Relaxed surfaces of Ta6C3N (R3)

Miller indices refer to the conventional cell with roughly a = 5.4 Å, c = 15.2 Å. A slab's termination, or an adsorbate's site, needn't be the most stable one. Unless it was free, the lattice is the bulk crystal's, which may come from another functional.

A (01-12) slab (6 C, 2 N and 12 Ta atoms), relaxed in r2SCAN with the first 10 atoms held:
20
Lattice="5.4008 0 0 0 5.8999 0 0 0 21.4677" pbc="T T F"
Ta 0.991 0.791 6.377
Ta 1.673 3.744 6.415
C 2.81 1.844 6.59
C 5.259 4.793 6.573
Ta 3.625 0.019 7.478
Ta 4.47 2.962 7.488
C 0 1.145 8.213
N 2.7 4.114 8.224
Ta 1.81 2.147 8.791
Ta 0.882 5.091 8.797
Ta 4.542 1.33 10.124
Ta 3.565 4.29 10.123
C 2.688 2.366 10.743
C 0.007 5.303 10.744
Ta 1.771 0.539 11.48
Ta 0.933 3.49 11.497
N 0.09 1.658 12.304
C 2.587 4.61 12.373
Ta 3.73 2.729 12.538
Ta 4.381 5.663 12.553

A (01-12) slab (6 C, 2 N and 12 Ta atoms), relaxed in r2SCAN with the first 10 atoms held:
20
Lattice="5.4008 0 0 0 5.8999 0 0 0 21.4677" pbc="T T F"
Ta 3.732 2.671 6.403
Ta 4.384 5.604 6.389
N 0.093 1.598 6.646
C 2.592 4.547 6.579
Ta 1.771 0.475 7.473
Ta 0.939 3.427 7.461
C 2.7 2.277 8.214
C 0 5.235 8.209
Ta 4.528 1.288 8.797
Ta 3.583 4.235 8.795
Ta 1.84 2.096 10.129
Ta 0.858 5.037 10.116
C 5.396 1.065 10.743
N 2.706 4.025 10.74
Ta 4.476 2.896 11.468
Ta 3.623 5.852 11.476
C 2.816 1.777 12.365
C 5.259 4.728 12.379
Ta 1.675 3.681 12.528
Ta 0.993 0.729 12.562

A (01-12) slab with O added as an adsorbate (6 C, 2 N, 1 O and 12 Ta atoms), relaxed in r2SCAN with the first 10 atoms held:
21
Lattice="5.4008 0 0 0 5.8999 0 0 0 21.4677" pbc="T T F"
Ta 0.991 0.791 6.377
Ta 1.673 3.744 6.415
C 2.81 1.844 6.59
C 5.259 4.793 6.573
Ta 3.625 0.019 7.478
Ta 4.47 2.962 7.488
C 0 1.145 8.213
N 2.7 4.114 8.224
Ta 1.81 2.147 8.791
Ta 0.882 5.091 8.797
Ta 4.542 1.338 10.121
Ta 3.56 4.304 10.128
C 2.691 2.377 10.737
C 0.008 5.283 10.756
Ta 1.78 0.553 11.436
Ta 0.965 3.488 11.56
N 0.08 1.617 12.23
C 2.612 4.657 12.336
Ta 3.763 2.783 12.557
Ta 4.415 5.678 12.579
O 5.192 4.025 13.384

A (01-12) slab with O added as an adsorbate (6 C, 2 N, 1 O and 12 Ta atoms), relaxed in r2SCAN with the first 10 atoms held:
21
Lattice="5.4008 0 0 0 5.8999 0 0 0 21.4677" pbc="T T F"
Ta 0.991 0.791 6.377
Ta 1.673 3.744 6.415
C 2.81 1.844 6.59
C 5.259 4.793 6.573
Ta 3.625 0.019 7.478
Ta 4.47 2.962 7.488
C 0 1.145 8.213
N 2.7 4.114 8.224
Ta 1.81 2.147 8.791
Ta 0.882 5.091 8.797
Ta 4.549 1.321 10.142
Ta 3.577 4.279 10.116
C 2.724 2.348 10.761
C 5.383 5.277 10.768
Ta 1.771 0.502 11.371
Ta 0.975 3.49 11.484
N 0.183 1.676 12.143
C 2.63 4.587 12.326
Ta 3.769 2.647 12.66
Ta 4.343 5.664 12.673
O 3.777 1.188 13.946

A (01-12) slab (9 C, 3 N and 18 Ta atoms), relaxed in r2SCAN with the first 16 atoms held:
30
Lattice="5.4008 0 0 0 5.8999 0 0 0 25.4383" pbc="T T F"
Ta 0.975 0.758 6.398
Ta 1.682 3.709 6.432
C 2.807 1.804 6.577
C 5.258 4.755 6.565
Ta 4.478 2.917 7.477
Ta 3.612 5.877 7.471
C 5.387 1.081 8.22
N 2.712 4.037 8.221
Ta 1.84 2.103 8.83
Ta 0.85 5.044 8.831
Ta 4.528 1.288 10.171
Ta 3.583 4.235 10.172
C 2.7 2.277 10.754
C 0 5.235 10.759
Ta 1.762 0.473 11.479
Ta 0.935 3.427 11.47
N 5.389 1.648 12.185
C 2.712 4.582 12.175
Ta 3.561 2.641 12.783
Ta 4.533 5.599 12.772
Ta 0.858 1.827 14.106
Ta 1.853 4.774 14.106
C 2.704 2.844 14.735
C 5.391 5.802 14.731
Ta 3.63 1.018 15.491
Ta 4.475 3.969 15.478
N 2.786 5.086 16.305
C 5.289 2.136 16.368
Ta 1.022 0.253 16.524
Ta 1.688 3.188 16.536

A (01-12) slab with F added as an adsorbate (18 C, 1 F, 6 N and 36 Ta atoms), relaxed in r2SCAN with the first 32 atoms held:
61
Lattice="5.4008 5.8999 0 -5.4008 5.8999 0 0 0 25.4383" pbc="T T F"
Ta 1.682 3.709 6.432
Ta -4.426 6.658 6.398
Ta 0.975 6.658 6.398
Ta 1.682 9.609 6.432
C -0.143 4.755 6.565
C -2.594 7.704 6.577
C 2.807 7.704 6.577
C -0.143 10.654 6.565
Ta -0.923 2.917 7.477
Ta -1.788 5.877 7.471
Ta 3.612 5.877 7.471
Ta -0.923 8.817 7.477
C -0.013 1.081 8.22
N -2.689 4.037 8.221
N 2.712 4.037 8.221
C -0.013 6.981 8.22
Ta 1.84 2.103 8.83
Ta -4.551 5.044 8.831
Ta 0.85 5.044 8.831
Ta 1.84 8.003 8.83
Ta -0.872 1.288 10.171
Ta -1.818 4.235 10.172
Ta 3.583 4.235 10.172
Ta -0.872 7.188 10.171
C 0 5.235 10.759
C -2.7 8.177 10.754
C 2.7 8.177 10.754
C 0 11.135 10.759
Ta 0.935 3.427 11.47
Ta -3.638 6.373 11.479
Ta 1.762 6.373 11.479
Ta 0.935 9.327 11.47
N -0.007 1.653 12.189
C -2.692 4.582 12.172
C 2.707 4.581 12.179
N -0.012 7.549 12.187
Ta -1.841 2.642 12.781
Ta -0.866 5.597 12.776
Ta 4.531 5.597 12.774
Ta -1.843 8.546 12.799
Ta 0.866 1.826 14.109
Ta -3.547 4.782 14.102
Ta 1.86 4.766 14.124
Ta 0.855 7.722 14.102
C 0.014 5.797 14.74
C 2.694 8.737 14.715
C -0.005 11.702 14.735
C -2.704 8.727 14.768
Ta -0.934 3.963 15.401
Ta -0.899 9.855 15.45
Ta -1.763 6.916 15.499
Ta 3.637 6.915 15.483
N 2.849 5.102 16.213
N -2.596 5.075 16.3
C -0.109 2.144 16.363
C -0.068 8.002 16.352
Ta -4.363 6.159 16.524
Ta 1.712 9.069 16.525
Ta 1.667 3.187 16.602
Ta 1.038 6.102 16.593
F 1.195 4.615 18.127

A (01-12) slab with F added as an adsorbate (18 C, 1 F, 6 N and 36 Ta atoms), relaxed in r2SCAN with the first 32 atoms held:
61
Lattice="5.4008 5.8999 0 -5.4008 5.8999 0 0 0 25.4383" pbc="T T F"
Ta 1.693 3.157 6.405
Ta -4.382 6.123 6.416
Ta 1.019 6.123 6.416
Ta 1.693 9.057 6.405
C -0.11 2.107 6.57
N -2.616 5.057 6.633
N 2.785 5.057 6.633
C -0.11 8.007 6.57
Ta -0.924 3.941 7.463
Ta -1.772 6.89 7.451
Ta 3.629 6.89 7.451
Ta -0.924 9.841 7.463
C -0.014 5.774 8.214
C -2.689 8.717 8.212
C 2.712 8.717 8.212
C -0.014 11.674 8.214
Ta 0.865 1.799 8.83
Ta -3.553 4.746 8.829
Ta 1.848 4.746 8.829
Ta 0.865 7.699 8.83
Ta -1.818 2.619 10.171
Ta -0.89 5.574 10.176
Ta 4.511 5.574 10.176
Ta -1.818 8.519 10.171
N 0 1.642 10.743
N 0 7.542 10.743
C -2.7 4.573 10.755
C 2.7 4.573 10.755
Ta 0.935 3.427 11.468
Ta -3.638 6.373 11.459
Ta 1.762 6.373 11.459
Ta 0.935 9.327 11.468
C -0.003 5.223 12.178
C -2.689 8.165 12.181
C 2.717 8.167 12.177
C -0.008 11.123 12.174
Ta -0.846 1.264 12.781
Ta -1.842 4.221 12.779
Ta 3.556 4.219 12.78
Ta -0.85 7.162 12.784
Ta 1.852 2.1 14.117
Ta -4.556 5.014 14.106
Ta 0.86 5.011 14.115
Ta 1.85 7.984 14.099
C -0.002 1.062 14.714
N -2.687 4.008 14.73
N 2.684 4.026 14.748
C -0.008 6.965 14.713
Ta -0.911 2.908 15.469
Ta -1.784 5.848 15.467
Ta 3.606 5.856 15.459
Ta -0.927 8.803 15.459
C -2.596 7.678 16.313
C -0.096 4.724 16.355
C 2.817 7.684 16.358
C -0.155 10.635 16.382
Ta -4.427 6.654 16.519
Ta 0.966 6.667 16.513
Ta 1.669 9.581 16.511
Ta 1.721 3.685 16.739
F 1.878 3.821 18.612

A (01-12) slab with F added as an adsorbate (18 C, 1 F, 6 N and 36 Ta atoms), relaxed in r2SCAN with the first 32 atoms held:
61
Lattice="5.4008 5.8999 0 -5.4008 5.8999 0 0 0 25.4383" pbc="T T F"
Ta 1.682 3.709 6.432
Ta -4.426 6.658 6.398
Ta 0.975 6.658 6.398
Ta 1.682 9.609 6.432
C -0.143 4.755 6.565
C -2.594 7.704 6.577
C 2.807 7.704 6.577
C -0.143 10.654 6.565
Ta -0.923 2.917 7.477
Ta -1.788 5.877 7.471
Ta 3.612 5.877 7.471
Ta -0.923 8.817 7.477
C -0.013 1.081 8.22
N -2.689 4.037 8.221
N 2.712 4.037 8.221
C -0.013 6.981 8.22
Ta 1.84 2.103 8.83
Ta -4.551 5.044 8.831
Ta 0.85 5.044 8.831
Ta 1.84 8.003 8.83
Ta -0.872 1.288 10.171
Ta -1.818 4.235 10.172
Ta 3.583 4.235 10.172
Ta -0.872 7.188 10.171
C 0 5.235 10.759
C -2.7 8.177 10.754
C 2.7 8.177 10.754
C 0 11.135 10.759
Ta 0.935 3.427 11.47
Ta -3.638 6.373 11.479
Ta 1.762 6.373 11.479
Ta 0.935 9.327 11.47
N -0.014 1.65 12.186
C -2.694 4.584 12.176
C 2.713 4.582 12.175
N -0.008 7.55 12.191
Ta -1.844 2.641 12.787
Ta -0.869 5.596 12.774
Ta 4.533 5.599 12.773
Ta -1.844 8.538 12.785
Ta 0.851 1.831 14.104
Ta -3.54 4.755 14.118
Ta 1.847 4.77 14.099
Ta 0.859 7.752 14.113
C -0.014 5.803 14.714
C -2.703 8.747 14.738
C -0.008 11.694 14.716
C 2.684 8.735 14.768
Ta -0.937 3.962 15.474
Ta -1.78 6.927 15.488
Ta 3.612 6.915 15.48
Ta -0.932 9.862 15.475
N -2.622 5.09 16.267
N 2.78 5.083 16.305
C -0.128 2.13 16.372
C -0.093 8.046 16.367
Ta 1.673 3.195 16.536
Ta -4.394 6.128 16.492
Ta 0.998 6.135 16.49
Ta 1.702 9.081 16.736
F 1.995 9.111 18.609
